Relaxed crystal structures

RbHgF2 (I4/mmm), relaxed in r2SCAN:
{"group": "I4/mmm", "cell": {"a": 3.8, "c": 21.992}, "sites": [["Hg", "4e", 0, 0, 0.0585], ["F", "4e", 0, 0, 0.1681], ["Rb", "4e", 0, 0, 0.3103], ["F", "4e", 0, 0, 0.4223]]}

KHgF2 (I4/mmm), relaxed in r2SCAN:
{"group": "I4/mmm", "cell": {"a": 3.679, "c": 21.446}, "sites": [["Hg", "4e", 0, 0, 0.0603], ["F", "4e", 0, 0, 0.1777], ["K", "4e", 0, 0, 0.3077], ["F", "4e", 0, 0, 0.4181]]}

KHgF3 (P4/mmm), relaxed in r2SCAN:
{"group": "P4/mmm", "cell": {"a": 3.505, "c": 6.765}, "sites": [["K", "1d", 0.5, 0.5, 0.5], ["Hg", "1a", 0, 0, 0], ["F", "1c", 0.5, 0.5, 0], ["F", "2g", 0, 0, 0.3082]]}

KCaF3 (P4/mmm), relaxed in r2SCAN:
{"group": "P4/mmm", "cell": {"a": 3.346, "c": 7.108}, "sites": [["K", "1d", 0.5, 0.5, 0.5], ["Ca", "1a", 0, 0, 0], ["F", "1c", 0.5, 0.5, 0], ["F", "2g", 0, 0, 0.2993]]}

RbHgF3 (P4/mmm), relaxed in r2SCAN:
{"group": "P4/mmm", "cell": {"a": 3.586, "c": 6.86}, "sites": [["Rb", "1d", 0.5, 0.5, 0.5], ["Hg", "1a", 0, 0, 0], ["F", "1c", 0.5, 0.5, 0], ["F", "2g", 0, 0, 0.3017]]}

CsHgF3 (P4/mmm), relaxed in r2SCAN:
{"group": "P4/mmm", "cell": {"a": 3.72, "c": 7.02}, "sites": [["Cs", "1d", 0.5, 0.5, 0.5], ["Hg", "1a", 0, 0, 0], ["F", "1c", 0.5, 0.5, 0], ["F", "2g", 0, 0, 0.2919]]}

Rb2HgF4 (P4/mmm), relaxed in r2SCAN:
{"group": "P4/mmm", "cell": {"a": 3.527, "c": 10.26}, "sites": [["Rb", "2h", 0.5, 0.5, 0.3363], ["Hg", "1a", 0, 0, 0], ["F", "1c", 0.5, 0.5, 0], ["F", "2g", 0, 0, 0.2029], ["F", "1b", 0, 0, 0.5]]}

Tl2HgF4 (P4/mmm), relaxed in r2SCAN:
{"group": "P4/mmm", "cell": {"a": 3.497, "c": 10.314}, "sites": [["Tl", "2h", 0.5, 0.5, 0.3396], ["Hg", "1a", 0, 0, 0], ["F", "1c", 0.5, 0.5, 0], ["F", "2g", 0, 0, 0.2033], ["F", "1b", 0, 0, 0.5]]}
